Relaxed structures: CuHf on amorphous Al2O3

The learned potential PET-MAD made the oxide and the electrode by melting and quenching. DFT then relaxed the atoms toward forces of 0.1 eV/Å.

A periodic stack of oxide and electrode (Al58Cu36Hf35O87), relaxed in r2SCAN:
216
Lattice="10.5 0 0 0 10.5 0 0 0 26.6477" pbc="T T T"
O 7.848 8.647 0.058
Al 10.334 3.413 0.464
O 2.142 6.048 0.588
O 7.203 6.085 0.65
Al 7.628 1.782 0.77
Al 0.504 6.456 0.764
O 9.394 1.94 1.106
O 4.813 1.755 1.171
O 1.633 3.252 1.158
O 6.95 3.372 1.158
O 4.404 4.58 1.173
O 10.173 5 1.386
O 2.704 9.529 1.423
Al 5.22 10.469 1.523
O 7.028 0.33 1.56
Al 10.282 0.45 1.575
Al 7.527 9.098 1.828
Al 3.067 5.485 1.939
O 5.756 8.667 1.927
Al 5.354 3.248 1.95
O 0.47 7.78 1.991
O 1.217 1.057 2.309
Al 7.25 6.066 2.447
Al 2.083 8.309 2.467
O 9.216 9.858 2.596
O 3.326 7.116 2.688
O 8.113 7.598 2.686
Al 1.705 2.85 2.941
O 4.414 0.07 3.11
Al 2.651 0.328 3.087
Al 9.829 4.731 3.116
O 8.096 4.733 3.213
Al 4.951 7.638 3.162
O 5.734 6.085 3.315
Al 9.728 7.896 3.293
O 2.444 4.581 3.363
O 0.128 3.264 3.601
O 5.707 3.442 3.659
O 10.166 6.229 3.879
O 1.847 9.403 3.866
Al 8.427 0.364 4.008
O 8.217 2.068 3.985
O 2.623 1.826 4.119
O 7.006 10.023 4.304
Al 7.485 3.611 4.527
Al 5.322 10.143 4.588
O 4.908 8.439 4.716
O 10.001 0.549 4.845
Al 5.105 4.759 4.785
Al 9.927 2.349 5.008
O 10.151 8.328 5.013
Al 2.55 5.021 5.192
Al 0.651 9.761 5.168
O 3.947 6.114 5.308
O 3.735 3.74 5.551
Al 10.245 6.611 5.608
O 8.954 3.652 5.681
O 6.595 4.663 5.702
O 4.317 0.473 5.757
Al 3.338 2.051 5.836
O 1.082 5.514 6.016
Al 4.71 7.458 6.198
O 0.657 2.6 6.329
O 1.503 10.13 6.583
O 9.018 6.066 6.668
O 6.18 7.03 6.977
Al 3.241 10.204 7.037
Al 7.297 5.669 7.076
O 3.707 8.486 7.209
Hf 10.177 4.186 7.337
Hf 1.041 1.307 7.936
Cu 7.939 2.336 7.931
Cu 8.631 10.464 8.546
Cu 3.709 4.375 8.627
Cu 1.894 5.983 8.921
Hf 3.862 1.621 9.005
Cu 6.457 0.812 9.129
Cu 8.207 4.535 9.115
Cu 5.589 6.23 9.056
Cu 6.612 8.741 9.204
Hf 3.688 8.514 9.315
Cu 9.037 8.072 9.471
Hf 6.03 3.614 9.7
Cu 10.204 5.554 9.866
Hf 9.367 2.168 10.015
Hf 1.59 3.414 10.133
Cu 9.954 10.044 10.501
Hf 0.939 7.716 10.742
Cu 4.953 10.407 10.826
Hf 1.86 0.455 10.86
Hf 3.539 5.757 10.939
Hf 7.654 6.345 10.924
Cu 5.423 7.767 11.147
Cu 6.676 1.604 11.428
Hf 7.589 9.478 11.518
Cu 8.068 3.8 11.716
Hf 4.027 2.489 11.909
Cu 5.664 4.64 12.238
Hf 3.299 8.853 12.341
Hf 10.481 5.102 12.486
Cu 0.668 2.436 12.615
Cu 9.029 7.352 12.906
Hf 8.801 1.248 13.004
Hf 0.308 9.362 13.136
Cu 2.533 4.254 13.172
Cu 4.614 6.476 13.309
Cu 1.911 6.812 13.284
Cu 6.337 8.064 13.428
Cu 6.767 2.922 13.531
Hf 5.562 0.328 13.835
Hf 2.463 0.936 14.113
Cu 9.196 3.495 14.238
Hf 7.465 5.568 14.24
Hf 4.559 3.076 14.866
Hf 8.318 9.116 14.851
Cu 10.304 1.346 15.108
Hf 3.778 8.743 15.151
Hf 3.249 5.8 15.338
Hf 10.465 6.763 15.324
Hf 0.98 3.809 15.538
Cu 5.712 6.925 15.664
Hf 7.319 1.711 15.902
Hf 0.852 9.666 16.123
Cu 8.599 4.111 16.545
Cu 6.105 4.543 16.517
Cu 6.205 9.142 16.554
Hf 4.336 0.643 16.788
Cu 1.837 1.746 16.791
Hf 7.903 6.709 17.305
Cu 1.963 6.185 17.488
Cu 8.649 9.463 17.451
Hf 3.52 3.622 17.65
Cu 10.257 5.293 17.699
Cu 4.691 6.059 17.736
Hf 9.759 1.734 17.769
Cu 6.743 0.49 18.112
Hf 3.3 8.349 18.093
Cu 1.536 10.439 18.427
Hf 0.081 7.927 18.466
Hf 7.088 3.29 18.559
O 2.855 3.9 19.597
O 8.747 2.006 19.777
Al 3.155 5.71 19.782
Al 9.461 4.977 19.901
O 4.067 8.478 19.979
O 7.594 4.611 20.16
Al 8.307 8.223 20.202
O 7.226 9.777 20.219
O 6.629 7.354 20.384
Al 5.711 8.899 20.434
O 0.181 3.63 20.535
O 10.171 8.332 20.494
Al 7.551 0.95 20.675
Al 6.219 5.663 20.73
Al 2.056 2.965 20.841
O 1.091 1.342 20.892
O 2.191 6.868 20.908
O 4.459 5.516 21.067
Al 9.972 2.01 21.191
O 9.995 5.777 21.484
Al 0.552 7.183 21.48
O 6.258 1.639 21.588
Al 3.441 8.089 21.642
O 9.004 0.577 21.789
O 3.254 1.772 21.836
Al 2.022 0.541 22.144
O 5.059 9.204 22.082
O 2.129 4.28 22.195
O 8.218 8.267 22.219
O 2.226 9.273 22.202
Al 0.343 4.421 22.323
Al 4.846 2.006 22.504
O 6.678 5.728 22.567
O 10.23 2.813 22.779
Al 3.638 5.123 22.77
Al 8.79 9.777 22.934
O 4.901 3.719 23.002
O 3.738 7.023 23.038
Al 7.188 7.27 23.23
O 0.619 7.385 23.27
Al 6.463 4.29 23.573
Al 5.694 9.81 23.602
O 1.211 0.326 23.731
O 7.76 3.145 23.688
O 7.342 10.423 23.704
Al 1.289 8.986 23.769
O 4.933 0.924 24.013
O 10.284 4.924 23.997
Al 7.63 1.511 24.345
O 6.114 8.223 24.348
O 9.847 9.239 24.279
Al 9.58 3.273 24.386
Al 9.918 6.56 24.378
O 3.352 5.312 24.657
O 8.134 6.764 24.655
O 9.294 1.445 24.816
Al 3.643 7.087 24.803
O 2.564 8.59 25.098
Al 0.437 0.914 25.237
O 6.152 4.574 25.31
O 0.686 2.787 25.563
O 3.911 2.978 25.73
Al 4.951 1.486 25.855
O 6.754 1.644 25.857
O 8.948 3.902 26.021
Al 4.46 4.808 25.957
O 4.906 6.777 26.037
O 10.308 7.242 26.006
Al 6.676 7.357 25.966
Al 9.444 8.83 25.962
O 2.159 0.844 26.058
Al 2.317 2.583 26.317
Al 2.964 9.816 26.374
O 4.68 10.244 26.403
Al 7.416 4.521 26.538
O 10.382 10.181 26.628

A periodic stack of oxide and electrode (Al58Cu36Hf35O87), relaxed in r2SCAN:
216
Lattice="10.5 0 0 0 10.5 0 0 0 26.9623" pbc="T T T"
O 6.227 4.022 0.266
O 9.033 4.838 0.267
Al 2.877 6.311 0.368
Al 0.359 0.903 0.506
O 6.449 6.524 0.473
O 3.99 1.843 0.636
Al 5.744 2.342 0.595
Al 3.577 0.089 0.846
O 2.961 4.625 0.767
O 1.744 10.29 0.919
Al 2.69 3 0.984
O 1.034 6.567 1.089
Al 7.454 5.224 1.212
Al 5.703 8.067 1.228
Al 1.152 8.4 1.189
O 9.786 8.73 1.327
Al 10.144 5.639 1.462
O 4.091 7.158 1.61
O 4.996 9.876 1.674
O 10.153 1.589 1.955
O 8.702 6.446 2.188
O 6.139 1.914 2.255
O 8.091 10.225 2.615
Al 6.32 0.165 2.745
O 2.277 2.765 2.702
O 0.249 4.543 2.669
O 6.681 8.102 2.681
Al 8.508 8.41 2.72
O 7.242 4.553 2.815
Al 0.508 2.834 2.92
O 1.875 8.354 2.891
Al 3.284 7.194 3.2
Al 9.21 0.906 3.437
Al 6.526 3.166 3.669
O 2.628 5.608 3.667
Al 8.055 5.869 3.899
Al 3.009 3.861 3.977
O 7.858 1.982 4.057
O 10.39 2.04 4.316
O 4.691 3.326 4.265
Al 0.816 5.463 4.298
O 5.965 10.066 4.336
O 8.612 7.705 4.363
Al 6.089 8.144 4.428
Al 1.098 8.855 4.413
O 10.188 9.954 4.366
O 4.266 7.93 4.491
O 9.556 5.256 4.734
O 6.442 6.352 4.678
O 1.494 3.921 5.077
O 0.895 7.18 5.102
O 7.13 3.962 5.408
O 2.258 9.629 5.522
Al 7.834 2.319 5.851
Al 0.475 2.615 5.864
Al 4.686 2.75 6.043
Al 3.658 8.613 6.033
Al 8.354 7.787 6.147
O 6.813 8.604 6.103
Al 6.397 10.418 6.056
Al 9.814 10.36 6.119
O 8.224 0.538 6.163
O 6.104 1.721 6.241
O 3.132 1.956 6.16
Al 6.347 5.419 6.223
Al 9.303 4.913 6.458
O 0.587 0.997 6.601
O 9.379 3.146 6.572
O 8.062 6.123 6.73
O 4.699 9.893 6.748
Al 2.328 0.504 6.8
O 4.913 4.374 6.77
Al 1.053 7.093 6.93
O 9.676 8.752 6.902
O 2.848 7.348 6.957
O 0.209 5.554 7.3
Cu 5.809 7.544 8.059
Cu 3.258 2.029 8.71
Hf 4.673 5.097 8.688
Hf 4.692 10.228 8.798
Hf 2.744 7.808 9.027
Hf 10.154 8.845 9.099
Cu 2.071 10.392 9.116
Cu 7.385 6.2 9.333
Cu 2.028 3.907 9.501
Hf 0.336 5.928 9.478
Cu 7.263 9.231 9.586
Hf 6.71 1.537 10.116
Hf 10.121 2.389 10.228
Cu 4.606 3.079 10.385
Hf 5.235 7.708 10.614
Cu 8.924 0.124 10.83
Cu 8.724 4.538 10.824
Hf 3.141 5.596 11.107
Cu 0.795 10.4 11.053
Cu 3.577 9.851 11.201
Hf 2.418 1.97 11.261
Hf 8.78 7.203 11.372
Hf 6.205 4.774 11.513
Hf 1.455 7.963 11.825
Hf 6.849 9.79 12.28
Hf 0.488 4.419 12.377
Hf 7.826 2.345 12.637
Cu 9.858 9.346 12.74
Cu 3.828 3.776 12.819
Cu 6.595 7.202 12.823
Hf 4.813 1.314 13.074
Hf 0.098 1.435 13.216
Cu 2.238 10.411 13.175
Cu 4.711 5.978 13.419
Hf 4.195 8.601 13.539
Cu 2.293 5.926 13.573
Cu 10.452 6.865 13.766
Hf 8.236 5.273 13.989
Cu 5.977 3.772 14.147
Cu 8.266 8.317 14.135
Cu 2.381 2.51 14.201
Cu 8.414 0.34 14.32
Cu 0.536 9.422 14.844
Cu 9.312 2.964 14.932
Hf 5.964 10.188 15.363
Hf 3.723 4.663 15.475
Hf 6.111 7.187 15.47
Hf 0.631 4.772 15.564
Hf 2.84 0.282 15.743
Cu 4.674 2.226 15.734
Hf 2.295 7.459 15.687
Cu 0.732 1.928 15.925
Hf 9.498 7.469 16.171
Hf 7.313 2.371 16.351
Cu 6.2 4.723 16.427
Cu 8.58 4.941 16.621
Hf 9.455 0.203 16.731
Cu 2.517 3.01 17.034
Cu 1.19 9.168 17.342
Cu 4.578 6.242 17.509
Cu 7.22 9.363 17.518
Cu 5.436 0.834 17.691
Hf 4.21 8.814 17.75
Hf 10.053 3.161 18.137
Hf 2.143 5.429 18.215
Hf 7.17 6.705 18.199
Cu 10.057 5.919 18.329
Hf 5.078 3.476 18.402
Cu 9.511 8.524 18.459
Cu 7.611 4.077 18.759
Al 0.001 0.644 19.373
Hf 7.5 1.128 19.389
O 3.748 8.78 19.794
O 0.384 2.448 19.881
O 6.749 7.593 20.07
O 2.325 5.305 20.215
O 0.793 9.944 20.427
O 9.031 0.288 20.45
Al 6.189 5.224 20.511
O 5.07 3.626 20.559
Al 0.634 6.383 20.586
Al 5.076 7.902 20.672
Al 2.306 9.191 20.756
O 4.754 6.195 21.121
O 9.725 7.591 21.069
Al 7.978 7.416 21.346
O 6.701 1.144 21.426
Al 0.656 3.33 21.426
O 1.852 7.621 21.432
Al 9.712 9.421 21.392
Al 3.521 4.793 21.495
O 5.367 9.19 21.846
O 2.371 3.296 21.892
O 0.258 5.099 21.895
Al 5.676 2.548 22.026
O 7.274 5.907 21.959
O 8.039 8.971 22.171
O 2.643 10.166 22.257
O 10.104 2.506 22.541
Al 6.882 10.207 22.64
O 7.176 3.322 22.839
O 4.495 1.363 22.876
O 4.609 3.883 22.866
O 10.413 9.759 22.989
Al 4.305 9.977 23.004
O 3.02 5.721 23.115
Al 2.366 7.298 23.069
Al 8.568 2.292 23.198
Al 3.279 2.594 23.252
Al 1.355 0.18 23.382
Al 7.245 4.993 23.437
Al 0.045 5.504 23.582
O 7.994 0.738 23.841
O 0.756 7.113 23.892
O 3.451 8.439 23.915
O 1.82 1.717 24.033
O 5.786 9.955 24.124
O 8.836 5.336 24.193
Al 4.128 4.984 24.287
Al 10.471 8.646 24.392
O 5.978 5.238 24.633
O 3.24 3.524 24.878
O 1.346 9.715 24.935
O 0.518 4.385 24.965
O 8.744 2.785 25.09
Al 1.614 3.012 25.234
O 9.251 8.293 25.493
Al 2.839 8.958 25.473
Al 8.14 1.234 25.553
Al 9.334 4.328 25.583
Al 5.827 10.111 25.845
O 3.99 6.015 25.864
O 4.077 9.998 26.185
O 6.516 1.234 26.333
Al 5.592 5.466 26.342
O 9.345 0.375 26.56
O 2.332 7.981 26.778
O 1.314 2.351 26.87
O 6.877 9.089 26.901
Al 8.724 9.148 26.859

A periodic stack of oxide and electrode (Al58Cu36Hf35O87), relaxed in r2SCAN:
216
Lattice="10.5 0 0 0 10.5 0 0 0 26.8854" pbc="T T T"
O 1.059 4.747 0.116
O 4.075 5.297 0.235
O 2.75 0.266 0.348
O 10.17 7.372 0.259
O 4.878 2.301 0.378
Al 5.855 8.59 0.434
O 6.983 4.045 0.454
O 5.994 10.291 0.522
Al 5.275 4.028 0.666
O 0.425 1.574 0.754
O 7.606 8.139 0.773
Al 0.698 3.307 1.11
Al 2.521 5.157 1.082
O 4.407 8.109 1.296
O 1.124 9.175 1.304
Al 5.887 1.218 1.422
Al 8.037 3.514 1.72
Al 1.298 0.359 1.864
O 7.589 1.729 1.94
O 2.336 3.524 1.883
O 9.795 3.832 2.077
O 1.781 6.324 2.144
Al 0.525 7.646 2.06
O 4.951 4.016 2.45
Al 7.856 7.716 2.492
O 9.415 6.895 2.722
O 6.29 6.928 2.791
O 4.944 1.363 2.945
Al 3.579 2.698 2.894
O 10.201 0.427 2.997
Al 8.411 0.54 3.012
O 2.515 0.965 3.002
O 7.706 4.69 2.985
Al 4.682 7.713 2.952
Al 6.033 5.193 3.245
O 7.785 9.353 3.252
Al 9.469 5.182 3.484
Al 3.896 0.214 3.831
O 3.925 6.349 3.757
O 1.232 8.017 3.838
Al 2.093 6.397 3.921
O 4.505 9.063 4.098
O 0.564 5.459 4.354
O 3.171 3.069 4.606
O 8.32 1.128 4.692
Al 10.235 0.671 4.807
O 5.956 5.211 4.966
O 0.198 2.365 5.092
Al 7.897 9.031 5.077
O 8.834 4.723 5.239
O 7.836 7.329 5.194
Al 0.659 8.76 5.316
O 9.56 9.509 5.353
O 1.298 10.431 5.426
O 4.047 0.556 5.586
Al 4.34 5.814 5.632
Al 1.709 3.052 5.708
Al 7.466 5.747 5.718
O 2.565 6.001 5.684
O 6.596 9.964 5.906
Al 4.176 2.446 6.04
Al 4.812 9.158 6.001
Al 9.623 3.406 6.095
Al 7.337 1.228 6.248
Al 0.889 5.837 6.153
O 5.112 7.325 6.417
O 5.92 2.322 6.48
O 4.335 4.258 6.65
O 0.694 7.561 6.63
O 0.671 4.171 6.689
Al 2.471 0.269 6.757
O 3.082 9.017 6.783
O 2.594 2.081 6.886
O 8.563 2.366 6.972
O 7.006 5.298 7.381
Al 5.826 3.874 7.532
Hf 5.971 7.186 8.339
Cu 9.052 8.71 8.271
Hf 1.705 8.402 8.368
Cu 6.727 9.824 8.369
Cu 4.161 9.448 8.593
Cu 0.254 0.098 8.669
Cu 10.118 6.136 8.799
Cu 8.963 2.079 8.925
Cu 2.328 5.206 9.188
Hf 7.666 4.807 9.47
Cu 4.883 4.967 9.611
Hf 5.939 1.803 9.72
Hf 2.538 0.757 9.937
Cu 3.719 7.162 9.9
Cu 3.567 3.128 10.194
Hf 8.448 10.367 10.294
Hf 0.101 4.081 10.471
Hf 8.512 7.409 10.457
Cu 1.115 6.859 10.56
Hf 5.442 9.461 10.699
Cu 0.022 1.363 10.815
Cu 0.354 9.276 10.815
Cu 8.225 2.779 11.191
Cu 2.735 8.819 11.292
Cu 5.956 3.807 11.606
Hf 5.784 6.475 11.591
Cu 1.833 2.643 11.843
Hf 2.902 5.194 11.784
Cu 6.945 0.913 12.221
Hf 4.431 1.666 12.497
Hf 8.527 5.346 12.565
Hf 1.783 0.225 12.997
Cu 0.617 4.726 13.028
Hf 0.328 7.546 12.972
Hf 7.589 8.384 12.998
Cu 9.581 10.171 12.964
Hf 9.906 2.375 13.337
Cu 5.096 9.603 13.271
Cu 4.533 4.562 13.639
Hf 3.582 7.632 13.707
Hf 6.897 3.19 13.959
Cu 6.379 5.955 14.209
Hf 2.399 2.959 14.455
Cu 2.127 5.684 14.63
Hf 6.932 0.255 14.751
Cu 1.415 9.245 15.029
Cu 8.688 6.437 15.099
Hf 9.223 8.954 15.433
Hf 3.871 0.36 15.452
Cu 4.925 2.865 15.532
Cu 8.667 1.989 15.56
Cu 0.579 7.117 15.68
Hf 5.908 8.012 15.775
Hf 10.455 4.232 15.911
Hf 0.653 1.142 16.136
Hf 4.191 5.336 16.212
Hf 7.156 4.887 16.721
Hf 3.006 8.158 16.744
Cu 6.541 1.751 16.915
Cu 2.962 2.509 17.075
Cu 8.286 0.027 17.271
Cu 1.755 5.775 17.29
Cu 0.505 9.177 17.496
Cu 7.618 8.125 17.669
Cu 2.573 0.123 17.844
Hf 9.682 6.483 17.845
Hf 8.74 2.626 17.982
Hf 5.547 10.059 18.001
Hf 5.157 3.251 18.402
Hf 5.36 6.786 18.56
Hf 1.432 3.532 18.808
Al 7.865 4.803 19.478
Al 2.306 6.71 19.476
O 8.79 3.175 19.913
Al 1.054 9.571 19.87
O 3.935 7.587 19.97
O 2.054 5.002 20.142
O 5.343 10.093 20.102
O 5.563 2.552 20.236
O 0.84 2.293 20.381
O 1.205 7.823 20.421
O 10.282 0.013 20.808
Al 8.741 6.931 20.757
O 2.583 10.285 20.764
Al 6.202 0.993 20.856
Al 9.601 1.903 20.913
Al 4.012 9.152 20.935
O 7.416 5.673 21.001
O 7.938 0.896 21.169
O 8.087 8.445 21.267
Al 2.104 1.421 21.357
O 3.196 2.814 21.417
Al 8.825 9.912 21.62
Al 2.652 4.564 21.765
Al 4.915 3.075 21.92
O 4.583 4.97 21.925
Al 1.02 7.286 22.147
O 9.857 6.597 22.19
O 2.487 6.32 22.272
O 5.294 1.161 22.369
O 6.681 3.398 22.397
Al 6.619 5.175 22.491
O 9.628 2.704 22.556
O 4.25 8.598 22.661
Al 4.138 6.578 22.938
O 1.354 1.127 22.977
O 1.151 8.697 23.041
O 1.841 3.899 23.319
O 5.977 6.639 23.28
Al 8.111 3.087 23.401
O 9.243 10.199 23.371
Al 0.606 2.628 23.649
O 8.103 4.884 23.701
Al 0.586 10.126 23.671
Al 9.288 6.195 23.843
O 4.626 3.229 23.854
Al 5.533 1.756 24.008
Al 4.576 9.55 24.206
O 7.309 1.685 24.346
O 6.475 9.419 24.313
Al 3.191 4.022 24.549
Al 6.676 7.628 24.53
Al 7.944 0.007 24.558
O 3.703 5.803 24.558
O 0.243 5.955 24.64
O 4.456 0.693 24.895
O 8.398 7.484 24.867
O 10.184 2.099 25.034
O 3.628 8.712 25.41
O 0.949 10.047 25.436
O 2.694 2.862 25.736
Al 3.911 6.894 26.014
O 5.698 7.388 25.961
Al 10.374 0.787 26.142
O 8.886 10.123 26.059
Al 0.715 6.294 26.215
Al 3.577 1.476 26.294
Al 8.879 8.302 26.446
O 2.2 7.193 26.546
Al 2.213 9.154 26.568

A periodic stack of oxide and electrode (Al58Cu36Hf35O87), relaxed in r2SCAN:
216
Lattice="10.5 0 0 0 10.5 0 0 0 27.2285" pbc="T T T"
O 4.252 3.115 0.145
O 7.651 9.884 0.129
Al 3.364 1.575 0.153
Al 1.697 5.754 0.307
O 5.317 7.838 0.316
O 4.715 0.285 0.509
Al 8.906 5.597 0.473
Al 4.103 9.139 0.577
Al 5.91 3.484 0.676
O 8.277 3.901 0.714
Al 9.334 9.889 0.872
Al 6.408 0.317 0.981
O 6.81 2.003 0.969
O 0.056 5.377 0.988
O 7.899 6.816 1.035
O 9.551 1.114 1.113
O 1.936 7.334 1.14
O 0.843 9.738 1.268
Al 0.903 1.139 1.498
O 5.483 5.093 1.502
Al 6.263 6.753 1.472
Al 8.521 2.415 1.842
O 2.277 4.732 1.775
O 2.673 1.594 1.95
O 3.65 9.139 2.291
Al 3.907 4.957 2.354
O 9.155 9.048 2.447
Al 0.646 4.515 2.477
O 10.265 2.983 2.617
O 6.375 9.977 2.594
Al 2.663 7.734 2.694
Al 0.322 9.385 2.978
O 6.475 7.38 3.15
O 3.832 6.521 3.218
Al 7.584 8.808 3.25
O 0.606 0.553 3.314
O 7.741 2.018 3.352
Al 3.262 2.174 3.505
Al 4.772 9.905 3.494
O 4.152 3.749 3.586
O 1.356 8.208 3.799
O 4.697 1.132 3.902
Al 0.229 2.039 4.116
O 0.625 5.144 4.105
Al 6.434 1.756 4.442
O 1.827 2.764 4.43
Al 5.15 7.154 4.355
O 4.7 8.746 4.745
O 8.168 9.206 4.846
Al 4.729 4.175 5.245
O 8.193 4.918 5.202
O 5.466 5.755 5.347
Al 9.814 5.291 5.355
O 9.782 1.587 5.482
O 5.972 3.049 5.522
Al 1.816 4.422 5.541
Al 1.158 7.547 5.48
O 9.956 7.071 5.586
Al 8.612 0.258 5.793
O 7.036 0.94 5.898
O 2.103 6.186 6.038
O 3.359 3.819 6.243
Al 8.664 8.114 6.227
Al 7.017 5.502 6.317
O 0.244 4.081 6.387
O 1.451 8.691 6.748
O 7.397 7.129 6.813
O 9.325 9.604 6.949
Al 6.757 2.429 7.14
Al 10.255 2.413 7.112
O 0.766 0.931 7.521
O 8.528 2.328 7.636
O 6.667 4.314 7.575
Al 0.413 9.702 7.867
Hf 2.385 7.316 8.138
Hf 3.672 3.176 8.238
Cu 4.1 9.837 8.649
Cu 7.784 7.191 8.906
Hf 0.982 4.469 9.022
Cu 5.797 1.508 9.219
Hf 1.245 1.622 9.401
Cu 3.82 5.385 9.368
Hf 6.361 4.59 9.595
Hf 8.734 2.454 9.685
Hf 5.061 7.684 9.816
Hf 7.573 9.889 10.02
Hf 10.275 7.684 10.073
Cu 3.664 1.119 10.228
Cu 9.051 5.248 10.153
Cu 10.123 10.385 10.321
Hf 2.329 9.225 10.655
Cu 5.18 10.031 10.964
Hf 2.155 6.306 11.077
Hf 3.061 3.334 11.257
Hf 7.517 7.129 11.492
Hf 0.135 3.861 11.71
Hf 6.059 2.144 11.864
Cu 8.522 0.999 12.068
Hf 5.085 5.474 12.202
Cu 9.382 9.056 12.27
Cu 10.088 6.386 12.438
Cu 4.301 8.052 12.417
Hf 7.932 4.532 12.626
Hf 0.582 0.571 12.723
Hf 3.618 0.423 12.99
Hf 6.683 9.482 13.123
Cu 2.207 5.135 13.401
Hf 1.576 8.065 13.512
Cu 1.742 2.719 13.557
Cu 9.338 2.626 13.746
Hf 4.22 3.335 14.079
Hf 6.469 6.475 14.532
Cu 5.577 0.937 14.629
Hf 9.006 7.787 14.557
Cu 4.488 8.926 14.744
Hf 10.455 4.743 14.884
Hf 8.695 0.477 15.073
Hf 7.04 3.348 15.189
Cu 0.581 9.796 15.288
Cu 0.542 1.905 15.355
Hf 3.493 6.276 15.4
Cu 2.289 3.646 15.824
Cu 2.574 8.674 16.059
Hf 2.916 0.834 16.234
Cu 0.498 7.333 16.192
Hf 6.707 8.982 16.213
Cu 4.72 2.756 16.54
Cu 9.039 2.768 16.664
Cu 5.679 5.076 16.653
Cu 6.305 1.006 16.846
Hf 8.413 5.831 17.031
Cu 9.229 8.995 17.044
Cu 1.249 5.402 17.207
Cu 0.088 0.671 17.275
Cu 5.173 7.264 17.461
Cu 6.86 3.201 17.814
Cu 2.873 7.038 17.875
Hf 0.693 3.008 18.036
Hf 3.514 4.297 18.138
Cu 3.774 9.387 18.108
Hf 1.071 9.068 18.209
Hf 8.262 0.674 18.337
Cu 4.638 1.182 18.518
Cu 6.075 9.469 18.66
Cu 2.252 0.986 18.79
O 8.777 6.213 19.103
Al 8.904 8.026 19.216
O 10.274 3.261 19.834
O 0.092 8.46 19.924
Al 9.763 5.019 19.989
O 3.906 4.202 20.127
O 8.592 0.932 20.422
O 0.653 5.737 20.618
Al 2.77 2.833 20.738
O 8.037 8.442 20.835
O 6.188 6.143 20.86
O 1.788 1.343 21.028
Al 9.167 2.52 20.988
O 8.468 4.207 21.117
Al 4.685 5.295 21.206
Al 0.82 8.62 21.484
O 2.518 9.17 21.499
Al 8.545 10.013 21.49
Al 3.092 0.413 21.7
Al 6.758 7.593 21.702
O 4.057 1.995 21.848
O 3.507 6.471 21.802
Al 7.168 5.021 21.892
Al 1.808 5.78 21.86
O 2.162 3.981 22.047
O 5.687 4.17 22.344
O 10.121 9.694 22.302
O 5.45 8.498 22.432
Al 3.662 8.167 22.479
O 1.008 7.28 22.606
O 9.195 2.193 22.753
O 7.393 10.329 22.769
O 7.554 6.425 22.927
Al 5.039 2.693 23.135
O 3.9 10.332 23.212
Al 5.699 10.113 23.453
Al 2.333 3.806 23.77
Al 7.963 1.273 23.89
O 6.148 1.53 23.886
O 9.884 5.177 23.866
Al 9.864 3.384 23.957
O 2.05 5.539 23.978
Al 10.211 9.548 24.052
Al 0.534 6.573 24.186
O 3.115 8.068 24.187
O 1.023 2.785 24.44
O 3.968 3.521 24.37
O 9.707 7.818 24.386
Al 8.435 6.503 24.471
O 1.196 10.223 24.696
O 8.835 10.409 24.824
Al 3.335 9.783 24.921
O 8.58 2.702 25.032
O 5.243 9.361 25.104
Al 2.99 6.566 25.158
O 4.782 6.242 25.271
Al 1.523 1.322 25.399
O 7.356 7.721 25.356
O 3.26 1.012 25.592
Al 5.642 7.726 25.707
Al 4.454 4.386 25.898
O 1.254 6.969 25.941
Al 8.34 9.064 25.911
O 8.581 5.448 25.951
Al 7.905 3.826 26.143
O 6.197 4.042 26.214
O 2.932 5.199 26.425
O 2.834 9.075 26.606
O 9.892 8.816 26.786
O 1.441 1.682 27.109
Al 1.183 8.489 27.097
